Relaxed structures from a DFT study of CHC adsorbed on Rh(111) precovered with 6.0 CO per nm²

They can include metastable forms and reference structures, such as a clean host or a free molecule. Learned potentials proposed many of the starting structures, and made any amorphous part.

A slab (C8HO6Rh64), relaxed in rev-vdW-DF2 with the first 32 atoms held:
79
Lattice="10.7803 0 0 -5.3901 9.336 0 0 0 22.5" pbc="T T F"
Rh 0 1.556 6
Rh 2.695 1.556 6
Rh 5.39 1.556 6
Rh 8.085 1.556 6
Rh -1.347 3.89 6
Rh 1.347 3.89 6
Rh 4.043 3.89 6
Rh 6.738 3.89 6
Rh -2.695 6.224 6
Rh 0 6.224 6
Rh 2.695 6.224 6
Rh 5.39 6.224 6
Rh -4.043 8.558 6
Rh -1.348 8.558 6
Rh 1.348 8.558 6
Rh 4.043 8.558 6
Rh 1.347 0.778 8.2
Rh 4.043 0.778 8.2
Rh 6.738 0.778 8.2
Rh 9.433 0.778 8.2
Rh 0 3.112 8.2
Rh 2.695 3.112 8.2
Rh 5.39 3.112 8.2
Rh 8.085 3.112 8.2
Rh -1.347 5.446 8.2
Rh 1.347 5.446 8.2
Rh 4.043 5.446 8.2
Rh 6.738 5.446 8.2
Rh -2.695 7.78 8.2
Rh 0 7.78 8.2
Rh 2.695 7.78 8.2
Rh 5.39 7.78 8.2
Rh 2.692 0.004 10.334
Rh 4.042 6.999 10.347
Rh -0.008 0.026 10.388
Rh 8.076 0.007 10.366
Rh -1.346 2.342 10.365
Rh 1.353 2.332 10.383
Rh 4.036 2.329 10.385
Rh 6.733 2.34 10.362
Rh -2.689 4.672 10.379
Rh 0 4.68 10.39
Rh 2.682 4.664 10.365
Rh 5.385 4.673 10.366
Rh -1.35 6.99 10.372
Rh 1.349 6.993 10.363
Rh 6.736 6.999 10.362
Rh -0.008 9.335 10.366
Rh 5.344 6.265 12.514
Rh 2.683 1.541 12.622
Rh 8.085 1.548 12.589
Rh 5.397 1.587 12.572
Rh -1.37 3.905 12.595
Rh 1.351 3.875 12.594
Rh 2.714 6.204 12.592
Rh -4.134 8.519 12.559
Rh -1.278 8.527 12.566
Rh 4.032 8.536 12.588
Rh 1.342 8.556 12.58
Rh -0.021 1.602 12.687
Rh 4.05 3.876 12.673
Rh 6.724 3.907 12.671
Rh 0.034 6.227 12.684
Rh -2.723 6.258 12.675
C -2.698 9.326 13.771
C 2.726 4.656 14.021
C 8.064 4.663 14.045
C 2.661 9.323 13.966
C 5.409 3.088 14.081
C -2.742 8.003 14.158
C -0.033 1.879 14.516
C 0.079 6.453 14.517
O -2.603 4.665 15.225
O 2.612 4.701 15.199
H -2.746 7.559 15.158
O 2.667 9.332 15.153
O 5.401 2.955 15.252
O -0.031 2.023 15.658
O 0.083 6.598 15.658

A slab (C8HO6Rh64), relaxed in rev-vdW-DF2 with the first 32 atoms held:
79
Lattice="10.7803 0 0 -5.3901 9.336 0 0 0 22.5" pbc="T T F"
Rh 0 1.556 6
Rh 2.695 1.556 6
Rh 5.39 1.556 6
Rh 8.085 1.556 6
Rh -1.347 3.89 6
Rh 1.347 3.89 6
Rh 4.043 3.89 6
Rh 6.738 3.89 6
Rh -2.695 6.224 6
Rh 0 6.224 6
Rh 2.695 6.224 6
Rh 5.39 6.224 6
Rh -4.043 8.558 6
Rh -1.348 8.558 6
Rh 1.348 8.558 6
Rh 4.043 8.558 6
Rh 1.347 0.778 8.2
Rh 4.043 0.778 8.2
Rh 6.738 0.778 8.2
Rh 9.433 0.778 8.2
Rh 0 3.112 8.2
Rh 2.695 3.112 8.2
Rh 5.39 3.112 8.2
Rh 8.085 3.112 8.2
Rh -1.347 5.446 8.2
Rh 1.347 5.446 8.2
Rh 4.043 5.446 8.2
Rh 6.738 5.446 8.2
Rh -2.695 7.78 8.2
Rh 0 7.78 8.2
Rh 2.695 7.78 8.2
Rh 5.39 7.78 8.2
Rh 2.695 0.005 10.335
Rh 4.041 6.992 10.348
Rh -0.004 0.008 10.364
Rh 8.076 0.008 10.368
Rh -1.341 2.344 10.363
Rh 1.349 2.335 10.382
Rh 4.037 2.331 10.384
Rh 6.73 2.339 10.361
Rh -2.695 4.676 10.377
Rh -0.001 4.681 10.404
Rh 2.686 4.668 10.364
Rh 5.386 4.667 10.372
Rh -1.347 6.989 10.372
Rh 1.35 6.992 10.362
Rh 6.739 6.991 10.36
Rh -0.009 9.335 10.37
Rh 5.347 6.264 12.516
Rh 2.69 1.544 12.621
Rh 8.081 1.542 12.591
Rh -0.02 1.589 12.581
Rh 5.399 1.587 12.573
Rh 2.71 6.199 12.582
Rh -4.135 8.522 12.559
Rh -1.296 8.534 12.574
Rh 4.04 8.541 12.584
Rh 1.347 8.556 12.584
Rh -1.361 3.896 12.67
Rh 1.349 3.872 12.664
Rh 4.046 3.878 12.678
Rh 6.733 3.906 12.67
Rh -2.721 6.25 12.657
Rh 0.031 6.259 12.684
C 2.661 0.022 13.789
C 8.087 0.003 13.968
C -0.037 3.06 14.079
C 5.408 3.084 14.082
C 2.744 4.67 14.062
C 8.055 4.682 14.08
C -2.746 8.038 14.167
C 0.106 6.53 14.512
O 8.081 0.001 15.154
O 2.719 4.796 15.236
H -2.749 7.564 15.152
O 5.405 2.947 15.252
O -0.02 2.964 15.253
O -2.712 4.763 15.26
O 0.13 6.684 15.652

A slab (C8HO6Rh64), relaxed in rev-vdW-DF2 with the first 32 atoms held:
79
Lattice="10.7803 0 0 -5.3901 9.336 0 0 0 22.5" pbc="T T F"
Rh 0 1.556 6
Rh 2.695 1.556 6
Rh 5.39 1.556 6
Rh 8.085 1.556 6
Rh -1.347 3.89 6
Rh 1.347 3.89 6
Rh 4.043 3.89 6
Rh 6.738 3.89 6
Rh -2.695 6.224 6
Rh 0 6.224 6
Rh 2.695 6.224 6
Rh 5.39 6.224 6
Rh -4.043 8.558 6
Rh -1.348 8.558 6
Rh 1.348 8.558 6
Rh 4.043 8.558 6
Rh 1.347 0.778 8.2
Rh 4.043 0.778 8.2
Rh 6.738 0.778 8.2
Rh 9.433 0.778 8.2
Rh 0 3.112 8.2
Rh 2.695 3.112 8.2
Rh 5.39 3.112 8.2
Rh 8.085 3.112 8.2
Rh -1.347 5.446 8.2
Rh 1.347 5.446 8.2
Rh 4.043 5.446 8.2
Rh 6.738 5.446 8.2
Rh -2.695 7.78 8.2
Rh 0 7.78 8.2
Rh 2.695 7.78 8.2
Rh 5.39 7.78 8.2
Rh 2.69 0.002 10.336
Rh -1.346 2.334 10.358
Rh 1.351 2.335 10.376
Rh 4.037 2.334 10.389
Rh 6.727 2.346 10.363
Rh -2.693 4.68 10.381
Rh -0.004 4.671 10.357
Rh 2.693 4.663 10.363
Rh 5.39 4.668 10.362
Rh -1.358 6.998 10.373
Rh 1.354 7.002 10.365
Rh 4.042 7 10.367
Rh 6.728 6.991 10.381
Rh -0.007 9.327 10.361
Rh 2.694 9.334 10.369
Rh 5.389 9.332 10.374
Rh 5.426 1.545 12.588
Rh -0.056 1.589 12.592
Rh 1.335 3.85 12.596
Rh -1.326 3.926 12.588
Rh 4.017 3.898 12.585
Rh 6.721 3.903 12.587
Rh 2.689 6.238 12.588
Rh -4.111 8.523 12.56
Rh 1.323 8.544 12.591
Rh -1.306 8.568 12.557
Rh 4.028 8.581 12.588
Rh 2.689 1.583 12.724
Rh 8.081 1.567 12.661
Rh -2.687 6.247 12.719
Rh 0.017 6.205 12.657
Rh 5.357 6.205 12.66
C -2.711 9.314 13.799
C 9.442 0.786 14.041
C 6.717 2.364 14.012
C 1.387 6.998 14.017
C 2.695 3.21 14.053
C -1.291 5.329 14.072
C -2.743 7.995 14.179
C 5.209 6.081 14.502
O 9.53 0.718 15.217
O 6.626 2.432 15.19
O 2.696 3.333 15.229
O 1.463 7.064 15.195
H -2.734 7.546 15.177
O -1.33 5.282 15.253
O 5.142 6.023 15.649
